Relaxed structures from a DFT study of these cases:
- the reaction OH* + aniline → NHPh* + H2O on β-Si3N4(0001) with 6.0 OH and 6.0 NH per nm²
- the reaction aniline → NHPh* + H* (by N-H scission, opening one of the surface's Si-N bonds) on β-Si3N4(0001) with 6.0 OH and 6.0 NH per nm²
- aniline adsorbed on β-Si3N4(0001) with 6.0 OH and 6.0 NH per nm²

They can include metastable forms and reference structures, such as a clean host or a free molecule. Learned potentials proposed many of the starting structures, and made any amorphous part.

A slab (H36N60O9Si45), relaxed in r2SCAN+rVV10 with the first 60 atoms held:
150
Lattice="13.1581 0 0 -6.5791 11.3953 0 0 0 30" pbc="T T F"
H 10.907 0.976 6
H 6.859 1.361 6
H 1.971 1.461 6
H 4.328 4.775 6
H 0.28 5.159 6
H 8.55 5.26 6
H -2.251 8.573 6
H 6.859 8.958 6
H 1.971 9.058 6
H 4.546 1.866 6.36
H -0.657 2.727 6.36
H 9.268 3.005 6.359
H -2.033 5.664 6.36
H 5.922 6.525 6.36
H 2.69 6.803 6.359
H 4.546 9.463 6.36
H -0.657 10.323 6.36
H -3.89 10.602 6.359
N 8.772 0 7.197
Si 10.487 0.212 7.197
Si 7.731 1.378 7.197
Si 1.52 2.207 7.197
N -0.203 2.392 7.197
N 4.609 2.426 7.197
N 8.752 2.779 7.197
N 2.193 3.798 7.197
Si 3.908 4.011 7.197
Si 1.152 5.177 7.197
Si 8.099 6.006 7.197
N -1.97 6.225 7.197
N 6.376 6.19 7.197
N 2.173 6.577 7.197
N -4.386 7.597 7.197
Si -2.672 7.809 7.197
Si 7.731 8.975 7.197
Si 1.52 9.804 7.197
N -0.203 9.989 7.197
N 4.609 10.023 7.197
N -4.406 10.375 7.197
N 4.386 0 8.649
N 10.985 1.02 8.649
N 1.97 1.372 8.649
N 6.782 1.406 8.649
Si 5.059 1.591 8.649
Si -1.152 2.42 8.649
Si 9.251 3.586 8.649
N -2.193 3.798 8.649
N 4.406 4.818 8.649
N 0.203 5.205 8.649
N 8.549 5.171 8.649
Si -1.52 5.39 8.649
Si 5.427 6.218 8.649
Si 2.672 7.384 8.649
N 4.386 7.597 8.649
N -2.173 8.617 8.649
N 1.97 8.969 8.649
N 6.782 9.003 8.649
Si 5.059 9.188 8.649
Si -1.152 10.017 8.649
Si -3.908 11.183 8.649
N 8.772 0.001 10.12
Si 10.493 0.195 10.098
Si 7.741 1.392 10.098
Si 1.503 2.206 10.098
N -0.222 2.394 10.101
N 4.614 2.412 10.102
N 8.766 2.792 10.099
N 2.19 3.796 10.121
Si 3.909 3.999 10.099
Si 1.159 5.188 10.096
Si 8.089 6.009 10.098
N -1.962 6.209 10.099
N 6.36 6.189 10.101
N 2.183 6.588 10.097
N -4.385 7.6 10.116
Si -2.666 7.797 10.098
Si 7.738 8.987 10.101
Si 1.504 9.807 10.097
N -0.221 9.997 10.099
N 4.613 10.002 10.102
N -4.393 10.388 10.099
N 1.942 1.371 11.549
N 6.799 1.43 11.549
N 0.217 5.221 11.547
N 8.556 5.187 11.54
N -2.159 8.592 11.549
N 1.941 8.973 11.548
N 10.994 0.991 11.55
Si 5.079 1.588 11.563
Si -1.167 2.4 11.563
Si 9.246 3.608 11.561
N 4.396 4.802 11.557
Si -1.504 5.385 11.563
Si 5.423 6.201 11.568
Si 2.665 7.404 11.557
N 6.799 9.022 11.552
Si 5.08 9.177 11.567
Si -1.164 10.004 11.563
Si -3.915 11.194 11.565
N 4.385 0.002 11.665
N -2.19 3.795 11.664
N 4.383 7.591 11.659
N 6.438 6.177 12.93
Si 10.469 0.218 13.017
Si 7.733 1.362 13.015
Si 1.529 2.206 13.013
N -0.172 2.409 12.972
N 4.564 2.445 12.975
N 8.757 2.735 12.964
Si 3.883 4.019 13.004
Si 1.146 5.153 13.009
Si 8.122 6.013 13.013
N -1.999 6.244 12.974
N 2.169 6.531 12.962
Si -2.683 7.82 13.017
Si 7.723 8.941 13.027
Si 1.536 9.815 13.015
N -0.167 10.02 12.968
N 4.566 10.039 12.969
N -4.402 10.321 12.966
N 8.771 0 13.146
N 2.184 3.789 13.147
N -4.376 7.594 13.143
H 4.082 1.816 13.617
H 9.519 2.658 13.637
H -0.478 3.121 13.635
H -2.476 5.626 13.631
H 2.945 6.458 13.617
H 4.123 9.416 13.644
H -3.631 10.227 13.628
H -0.471 10.734 13.63
H 5.976 6.431 13.795
H 1.882 0.43 14.244
H 6.021 1.969 14.222
H 1.848 8.033 14.237
H -1.306 9.003 14.24
O 10.923 1.085 14.324
O 6.746 1.329 14.315
O 2.063 1.382 14.319
H 11.842 1.388 14.255
H 8.421 4.254 14.279
O 4.36 4.924 14.3
O 0.18 5.118 14.325
O 8.652 5.194 14.322
H -0.553 5.752 14.252
O -2.222 8.69 14.319
O 6.771 8.943 14.346
O 2.051 8.978 14.319
H 6.044 9.579 14.272
H 3.934 4.678 15.126

A slab (C6H41N61O8Si45), relaxed in r2SCAN+rVV10 with the first 60 atoms held:
161
Lattice="13.1581 0 0 -6.5791 11.3953 0 0 0 30" pbc="T T F"
H 10.907 0.976 6
H 6.859 1.361 6
H 1.971 1.461 6
H 4.328 4.775 6
H 0.28 5.159 6
H 8.55 5.26 6
H -2.251 8.573 6
H 6.859 8.958 6
H 1.971 9.058 6
H 4.546 1.866 6.36
H -0.657 2.727 6.36
H 9.268 3.005 6.359
H -2.033 5.664 6.36
H 5.922 6.525 6.36
H 2.69 6.803 6.359
H 4.546 9.463 6.36
H -0.657 10.323 6.36
H -3.89 10.602 6.359
N 8.772 0 7.197
Si 10.487 0.212 7.197
Si 7.731 1.378 7.197
Si 1.52 2.207 7.197
N -0.203 2.392 7.197
N 4.609 2.426 7.197
N 8.752 2.779 7.197
N 2.193 3.798 7.197
Si 3.908 4.011 7.197
Si 1.152 5.177 7.197
Si 8.099 6.006 7.197
N -1.97 6.225 7.197
N 6.376 6.19 7.197
N 2.173 6.577 7.197
N -4.386 7.597 7.197
Si -2.672 7.809 7.197
Si 7.731 8.975 7.197
Si 1.52 9.804 7.197
N -0.203 9.989 7.197
N 4.609 10.023 7.197
N -4.406 10.375 7.197
N 4.386 0 8.649
N 10.985 1.02 8.649
N 1.97 1.372 8.649
N 6.782 1.406 8.649
Si 5.059 1.591 8.649
Si -1.152 2.42 8.649
Si 9.251 3.586 8.649
N -2.193 3.798 8.649
N 4.406 4.818 8.649
N 0.203 5.205 8.649
N 8.549 5.171 8.649
Si -1.52 5.39 8.649
Si 5.427 6.218 8.649
Si 2.672 7.384 8.649
N 4.386 7.597 8.649
N -2.173 8.617 8.649
N 1.97 8.969 8.649
N 6.782 9.003 8.649
Si 5.059 9.188 8.649
Si -1.152 10.017 8.649
Si -3.908 11.183 8.649
Si 10.491 0.199 10.094
Si 7.739 1.388 10.097
Si 1.511 2.215 10.098
N -0.217 2.395 10.103
N 4.611 2.413 10.096
N 8.767 2.786 10.096
N 2.193 3.805 10.114
Si 3.913 4 10.095
Si 1.162 5.195 10.096
Si 8.085 6.008 10.093
N -1.969 6.206 10.098
N 6.359 6.196 10.097
N 2.187 6.595 10.103
N -4.384 7.594 10.114
Si -2.665 7.796 10.098
Si 7.734 8.979 10.11
Si 1.501 9.806 10.099
N -0.223 9.998 10.101
N 4.624 10.009 10.104
N -4.406 10.389 10.103
N 2.192 11.394 10.117
N 10.977 1.011 11.536
N 6.793 1.432 11.545
N 4.414 4.801 11.545
N 0.218 5.231 11.544
N 8.518 5.16 11.537
N -2.157 8.591 11.547
N 1.965 1.398 11.553
Si 5.072 1.588 11.558
Si -1.161 2.401 11.565
Si 9.247 3.595 11.558
Si -1.502 5.384 11.559
Si 5.41 6.213 11.555
Si 2.666 7.415 11.567
N 1.94 8.979 11.553
N 6.799 8.971 11.574
Si 5.086 9.195 11.576
Si -1.169 10.008 11.566
Si -3.925 11.203 11.566
N 4.379 0.004 11.657
N -2.189 3.795 11.665
N 4.386 7.605 11.669
N 4.602 10.091 12.949
N -4.449 10.337 12.932
Si 10.455 0.234 12.999
Si 7.721 1.365 13.012
Si 1.542 2.225 13.012
N -0.165 2.409 12.987
N 4.562 2.453 12.963
N 8.748 2.742 12.97
Si 3.884 4.029 13.006
Si 1.148 5.175 13.009
Si 8.12 6.005 12.993
N -2.008 6.237 12.964
N 6.411 6.212 12.964
N 2.172 6.548 12.973
Si -2.682 7.821 13.012
Si 7.747 8.955 13.041
Si 1.538 9.817 13.024
N -0.17 10.018 12.971
N 8.761 0.008 13.139
N 2.186 3.818 13.125
N -4.373 7.573 13.103
H 4.116 1.831 13.636
H 9.526 2.627 13.621
H -0.464 3.153 13.619
H -2.482 5.619 13.622
H 2.937 6.463 13.641
H 6.066 6.905 13.625
H -0.482 10.724 13.637
H 4.462 9.502 13.763
H -4.034 10.672 13.794
H 11.796 1.438 14.228
H 6.012 1.977 14.226
H 8.446 4.233 14.231
H 5.268 5.177 14.24
H -0.572 5.754 14.22
H -1.304 8.977 14.249
O 10.865 1.163 14.285
O 6.739 1.339 14.318
O 2.148 1.376 14.274
O 4.346 4.884 14.32
O 0.165 5.126 14.313
O 8.62 5.186 14.317
H 1.85 8.05 14.268
O -2.207 8.633 14.343
O 2.035 8.999 14.342
N 6.936 8.863 14.6
H 7.3 8.013 15.022
H 1.665 1.303 15.106
H 5.193 10.721 15.442
C 7.17 9.91 15.556
C 6.176 10.827 15.87
H -3.963 9.299 15.956
C -4.744 10.016 16.189
C -0.145 0.483 16.745
H 12.223 1.189 16.97
C -4.493 11.051 17.08
C 1.104 0.607 17.347
H -3.522 11.123 17.556
H 1.303 1.422 18.033

A slab (C6H41N61O8Si45), relaxed in r2SCAN+rVV10 with the first 60 atoms held:
161
Lattice="13.1581 0 0 -6.5791 11.3953 0 0 0 30" pbc="T T F"
H 10.907 0.976 6
H 6.859 1.361 6
H 1.971 1.461 6
H 4.328 4.775 6
H 0.28 5.159 6
H 8.55 5.26 6
H -2.251 8.573 6
H 6.859 8.958 6
H 1.971 9.058 6
H 4.546 1.866 6.36
H -0.657 2.727 6.36
H 9.268 3.005 6.359
H -2.033 5.664 6.36
H 5.922 6.525 6.36
H 2.69 6.803 6.359
H 4.546 9.463 6.36
H -0.657 10.323 6.36
H -3.89 10.602 6.359
N 8.772 0 7.197
Si 10.487 0.212 7.197
Si 7.731 1.378 7.197
Si 1.52 2.207 7.197
N -0.203 2.392 7.197
N 4.609 2.426 7.197
N 8.752 2.779 7.197
N 2.193 3.798 7.197
Si 3.908 4.011 7.197
Si 1.152 5.177 7.197
Si 8.099 6.006 7.197
N -1.97 6.225 7.197
N 6.376 6.19 7.197
N 2.173 6.577 7.197
N -4.386 7.597 7.197
Si -2.672 7.809 7.197
Si 7.731 8.975 7.197
Si 1.52 9.804 7.197
N -0.203 9.989 7.197
N 4.609 10.023 7.197
N -4.406 10.375 7.197
N 4.386 0 8.649
N 10.985 1.02 8.649
N 1.97 1.372 8.649
N 6.782 1.406 8.649
Si 5.059 1.591 8.649
Si -1.152 2.42 8.649
Si 9.251 3.586 8.649
N -2.193 3.798 8.649
N 4.406 4.818 8.649
N 0.203 5.205 8.649
N 8.549 5.171 8.649
Si -1.52 5.39 8.649
Si 5.427 6.218 8.649
Si 2.672 7.384 8.649
N 4.386 7.597 8.649
N -2.173 8.617 8.649
N 1.97 8.969 8.649
N 6.782 9.003 8.649
Si 5.059 9.188 8.649
Si -1.152 10.017 8.649
Si -3.908 11.183 8.649
Si 10.493 0.196 10.097
Si 7.741 1.389 10.098
Si 1.504 2.21 10.097
N -0.222 2.397 10.1
N 4.612 2.411 10.099
N 8.766 2.79 10.098
N 2.191 3.799 10.116
Si 3.91 3.998 10.098
Si 1.161 5.19 10.097
Si 8.084 6.009 10.097
N -1.967 6.209 10.098
N 6.357 6.194 10.101
N 2.188 6.589 10.1
N 8.769 7.599 10.123
Si -2.668 7.797 10.098
Si 7.736 8.99 10.11
Si 1.504 9.804 10.099
N -0.221 9.994 10.1
N 4.619 10.005 10.099
N -4.394 10.388 10.098
N 2.193 11.393 10.121
N 10.987 1.001 11.545
N 1.944 1.377 11.546
N 6.799 1.432 11.548
N 0.219 5.229 11.548
N 8.528 5.175 11.543
N -2.162 8.592 11.549
Si 5.079 1.59 11.561
Si -1.167 2.406 11.562
Si 9.245 3.605 11.56
N 4.407 4.794 11.551
Si -1.501 5.388 11.561
Si 5.415 6.198 11.566
Si 2.667 7.402 11.565
N 1.937 8.969 11.551
N 6.803 9.031 11.575
Si 5.081 9.183 11.567
Si -1.165 10.003 11.563
Si -3.909 11.203 11.557
N 4.39 0.004 11.657
N -2.193 3.8 11.662
N 4.389 7.594 11.667
N 4.534 10.049 12.94
Si 10.456 0.226 13.007
Si 7.724 1.363 13.017
Si 1.532 2.214 13.012
N -0.172 2.417 12.968
N 4.569 2.446 12.97
N 8.759 2.732 12.966
Si 3.885 4.019 13.016
Si 1.15 5.156 13.014
Si 8.119 6.008 13.013
N -2.008 6.245 12.968
N 6.419 6.186 12.961
N 2.178 6.531 12.972
Si -2.689 7.819 13.013
Si 1.534 9.814 13.017
N -0.172 10.012 12.973
N -4.383 10.328 12.953
N 8.76 0.003 13.147
N 2.187 3.795 13.134
N 8.773 7.59 13.146
Si 7.74 8.963 13.053
H 4.102 1.823 13.631
H 9.53 2.636 13.627
H -0.476 3.127 13.633
H -2.481 5.623 13.625
H 2.948 6.439 13.635
H 4.116 9.427 13.629
H -3.633 10.276 13.64
H -0.476 10.726 13.634
H 6.048 6.782 13.698
H 11.837 1.391 14.246
H 6.016 1.967 14.245
H 8.473 4.22 14.22
H -0.559 5.755 14.241
H 1.864 8.03 14.233
H 1.84 0.445 14.272
O 10.918 1.085 14.317
O 6.744 1.33 14.321
O 2.055 1.389 14.32
O 4.29 4.871 14.348
O 0.17 5.118 14.319
O 8.669 5.168 14.301
O -2.239 8.676 14.33
H -1.323 8.989 14.266
O 2.053 8.979 14.322
H 5.22 5.115 14.429
H 6.003 9.692 14.383
N 6.788 9.059 14.476
C 6.619 8.143 15.533
H 4.463 8.277 15.501
H -4.441 7.832 15.866
C 5.327 7.805 15.961
C 7.715 7.555 16.167
C 5.141 6.881 16.981
C 7.517 6.62 17.174
H 4.135 6.631 17.294
H 8.38 6.164 17.645
C 6.235 6.273 17.584
H 6.09 5.545 18.372

A slab (H36N60O9Si45), relaxed in r2SCAN+rVV10 with the first 60 atoms held:
150
Lattice="13.1581 0 0 -6.5791 11.3953 0 0 0 30" pbc="T T F"
H 10.907 0.976 6
H 6.859 1.361 6
H 1.971 1.461 6
H 4.328 4.775 6
H 0.28 5.159 6
H 8.55 5.26 6
H -2.251 8.573 6
H 6.859 8.958 6
H 1.971 9.058 6
H 4.546 1.866 6.36
H -0.657 2.727 6.36
H 9.268 3.005 6.359
H -2.033 5.664 6.36
H 5.922 6.525 6.36
H 2.69 6.803 6.359
H 4.546 9.463 6.36
H -0.657 10.323 6.36
H -3.89 10.602 6.359
N 8.772 0 7.197
Si 10.487 0.212 7.197
Si 7.731 1.378 7.197
Si 1.52 2.207 7.197
N -0.203 2.392 7.197
N 4.609 2.426 7.197
N 8.752 2.779 7.197
N 2.193 3.798 7.197
Si 3.908 4.011 7.197
Si 1.152 5.177 7.197
Si 8.099 6.006 7.197
N -1.97 6.225 7.197
N 6.376 6.19 7.197
N 2.173 6.577 7.197
N -4.386 7.597 7.197
Si -2.672 7.809 7.197
Si 7.731 8.975 7.197
Si 1.52 9.804 7.197
N -0.203 9.989 7.197
N 4.609 10.023 7.197
N -4.406 10.375 7.197
N 4.386 0 8.649
N 10.985 1.02 8.649
N 1.97 1.372 8.649
N 6.782 1.406 8.649
Si 5.059 1.591 8.649
Si -1.152 2.42 8.649
Si 9.251 3.586 8.649
N -2.193 3.798 8.649
N 4.406 4.818 8.649
N 0.203 5.205 8.649
N 8.549 5.171 8.649
Si -1.52 5.39 8.649
Si 5.427 6.218 8.649
Si 2.672 7.384 8.649
N 4.386 7.597 8.649
N -2.173 8.617 8.649
N 1.97 8.969 8.649
N 6.782 9.003 8.649
Si 5.059 9.188 8.649
Si -1.152 10.017 8.649
Si -3.908 11.183 8.649
N 8.769 -0.001 10.116
Si 10.489 0.199 10.098
Si 7.74 1.391 10.098
Si 1.502 2.207 10.098
N -0.222 2.394 10.1
N 4.611 2.411 10.101
N 8.763 2.793 10.098
N 2.189 3.796 10.121
Si 3.908 3.999 10.099
Si 1.161 5.19 10.096
Si 8.092 6.008 10.095
N -1.959 6.21 10.1
N 6.364 6.188 10.099
N 2.185 6.59 10.098
N -4.381 7.598 10.116
Si -2.662 7.796 10.098
Si 7.739 8.982 10.101
Si 1.505 9.806 10.1
N -0.221 9.996 10.099
N 4.616 10.007 10.103
N -4.397 10.387 10.1
N 10.965 1.014 11.541
N 1.941 1.371 11.549
N 6.796 1.432 11.549
N 0.221 5.222 11.548
N 8.566 5.188 11.536
N -2.157 8.592 11.55
Si 5.078 1.586 11.562
Si -1.172 2.399 11.561
Si 9.251 3.605 11.559
N 4.396 4.801 11.556
Si -1.5 5.384 11.562
Si 5.421 6.203 11.562
Si 2.67 7.409 11.559
N 1.943 8.974 11.551
N 6.8 8.997 11.555
Si 5.078 9.184 11.571
Si -1.159 10.005 11.565
Si -3.918 11.194 11.564
N 4.382 0 11.667
N -2.188 3.799 11.663
N 4.388 7.591 11.651
N 6.439 6.161 12.926
N 4.594 10.078 12.933
Si 10.471 0.221 13.015
Si 7.732 1.364 13.015
Si 1.525 2.206 13.012
N -0.173 2.409 12.966
N 4.561 2.443 12.974
N 8.754 2.743 12.967
Si 3.882 4.017 13.001
Si 1.15 5.155 13.01
Si 8.124 6.004 13.005
N -1.994 6.242 12.976
N 2.175 6.529 12.959
Si -2.676 7.817 13.014
Si 7.723 8.933 13.014
Si 1.552 9.815 13.026
N -0.16 10.023 12.966
N -4.409 10.316 12.968
N 8.77 0.008 13.146
N -4.37 7.587 13.149
N 2.185 3.788 13.154
H 4.077 1.814 13.615
H 9.524 2.651 13.629
H -0.491 3.105 13.639
H -2.471 5.621 13.63
H 2.941 6.48 13.627
H -3.63 10.218 13.619
H -0.462 10.741 13.625
H 5.944 6.282 13.8
H 4.657 9.563 13.803
H 1.863 0.424 14.227
H 6.013 1.975 14.209
H -0.55 5.758 14.244
H -1.309 9.017 14.229
O 10.914 1.087 14.328
O 6.742 1.34 14.315
H 11.846 1.348 14.289
O 2.054 1.374 14.316
H 8.427 4.247 14.267
O 4.368 4.912 14.305
O 0.184 5.126 14.328
O 8.635 5.193 14.329
H 1.813 8.036 14.258
O -2.22 8.69 14.318
O 6.733 8.947 14.327
O 2.014 8.98 14.346
H 3.915 4.672 15.119
H 7.107 8.495 15.088
